Relaxed crystal structures

W4SiB4 (Immm), relaxed in r2SCAN:
{"group": "Immm", "cell": {"a": 3.09, "b": 3.143, "c": 19.503}, "sites": [["Si", "2a", 0, 0, 0], ["W", "4i", 0, 0, 0.4217], ["W", "4j", 0.5, 0, 0.2947], ["B", "4i", 0, 0, 0.1157], ["B", "4j", 0.5, 0, 0.1671]]}

W4SiB4H (Imm2), relaxed in r2SCAN:
{"group": "Imm2", "cell": {"a": 3.038, "b": 3.097, "c": 20.909}, "sites": [["Si", "2a", 0, 0, 0], ["W", "2a", 0, 0, 0.4266], ["W", "2a", 0, 0, 0.5735], ["W", "2b", 0, 0.5, 0.8046], ["W", "2b", 0, 0.5, 0.1954], ["B", "2a", 0, 0, 0.1103], ["B", "2a", 0, 0, 0.8895], ["B", "2b", 0, 0.5, 0.6566], ["B", "2b", 0, 0.5, 0.3431], ["H", "2a", 0, 0, 0.2495]]}

W4CoB4 (C2/m), relaxed in r2SCAN:
{"group": "C2/m", "cell": {"a": 8.393, "b": 3.18, "c": 7.316, "beta": 109.45}, "sites": [["Co", "2a", 0, 0, 0], ["W", "4i", 0.7595, 0, 0.1644], ["W", "4i", 0.1118, 0, 0.3877], ["B", "4i", 0.4612, 0, 0.1575], ["B", "4i", 0.4036, 0, 0.3852]]}

W4BeB4 (C2/m), relaxed in r2SCAN:
{"group": "C2/m", "cell": {"a": 8.369, "b": 3.175, "c": 7.304, "beta": 111.08}, "sites": [["Be", "2a", 0, 0, 0], ["W", "4i", 0.75, 0, 0.1618], ["W", "4i", 0.1098, 0, 0.3914], ["B", "4i", 0.4551, 0, 0.1569], ["B", "4i", 0.4026, 0, 0.3831]]}

Cr4BeB4 (C2/m), relaxed in r2SCAN:
{"group": "C2/m", "cell": {"a": 7.733, "b": 2.992, "c": 6.844, "beta": 110.57}, "sites": [["Be", "2a", 0, 0, 0], ["Cr", "4i", 0.7548, 0, 0.1628], ["Cr", "4i", 0.1093, 0, 0.3888], ["B", "4i", 0.4563, 0, 0.1584], ["B", "4i", 0.3982, 0, 0.387]]}

W4BeB4 (Cmcm), relaxed in r2SCAN:
{"group": "Cmcm", "cell": {"a": 3.142, "b": 36.779, "c": 3.105}, "sites": [["W", "4c", 0, 0.5332, 0.25], ["W", "4c", 0, 0.9184, 0.25], ["W", "4c", 0, 0.1519, 0.25], ["W", "4c", 0, 0.7745, 0.25], ["B", "4c", 0, 0.9859, 0.25], ["B", "4c", 0, 0.601, 0.25], ["B", "4c", 0, 0.3728, 0.25], ["Be", "4c", 0, 0.322, 0.25], ["B", "4c", 0, 0.7075, 0.25]]}

LaOs4B4 (P42/n), relaxed in r2SCAN:
{"group": "P4_2/n", "origin": 2, "cell": {"a": 7.639, "c": 3.987}, "sites": [["La", "2a", 0.25, 0.25, 0.25], ["Os", "8g", 0.1051, 0.6441, 0.1406], ["B", "8g", 0.0315, 0.9144, 0.1413]]}

W4BeB4 (Cmcm), relaxed in PBEsol:
{"group": "Cmcm", "cell": {"a": 3.118, "b": 36.65, "c": 3.117}, "sites": [["W", "4c", 0, 0.5331, 0.25], ["W", "4c", 0, 0.9183, 0.25], ["W", "4c", 0, 0.3443, 0.25], ["W", "4c", 0, 0.7742, 0.25], ["B", "4c", 0, 0.9858, 0.25], ["B", "4c", 0, 0.6003, 0.25], ["Be", "4c", 0, 0.1295, 0.25], ["B", "4c", 0, 0.1802, 0.25], ["B", "4c", 0, 0.7065, 0.25]]}

W4BeB4 (Amm2), relaxed in r2SCAN:
{"group": "Amm2", "cell": {"a": 13.652, "b": 3.173, "c": 8.359}, "sites": [["Be", "4c", 0.1928, 0, 0], ["W", "4c", 0.2746, 0, 0.6996], ["W", "4c", 0.3891, 0, 0.9881], ["W", "2b", 0.5, 0, 0.6991], ["W", "4c", 0.1123, 0, 0.2991], ["W", "2a", 0, 0, 0.0128], ["B", "4c", 0.2718, 0, 0.4071], ["B", "4c", 0.3853, 0, 0.2821], ["B", "2b", 0.5, 0, 0.4039], ["B", "4c", 0.1153, 0, 0.5939], ["B", "2a", 0, 0, 0.7175]]}
